Relaxed crystal structures

BaNiAs (P63/mmc), relaxed in r2SCAN:
{"group": "P6_3/mmc", "cell": {"a": 4.141, "c": 9.67}, "sites": [["Ba", "2a", 0, 0, 0], ["Ni", "2c", "1/3", "2/3", 0.25], ["As", "2d", "1/3", "2/3", 0.75]]}

RaPdAs (P63/mmc), relaxed in r2SCAN:
{"group": "P6_3/mmc", "cell": {"a": 4.411, "c": 9.847}, "sites": [["Ra", "2a", 0, 0, 0], ["Pd", "2c", "1/3", "2/3", 0.25], ["As", "2d", "1/3", "2/3", 0.75]]}

BaPdSb (P-6m2), relaxed in r2SCAN:
{"group": "P-6m2", "cell": {"a": 4.596, "c": 4.953}, "sites": [["Ba", "1a", 0, 0, 0], ["Pd", "1d", "1/3", "2/3", 0.5], ["Sb", "1f", "2/3", "1/3", 0.5]]}

BaPdSb (Pnma), relaxed in r2SCAN:
{"group": "Pnma", "cell": {"a": 8.328, "b": 4.948, "c": 7.906}, "sites": [["Ba", "4c", 0.0161, 0.25, 0.6849], ["Pd", "4c", 0.3262, 0.25, 0.4159], ["Sb", "4c", 0.1787, 0.25, 0.0937]]}
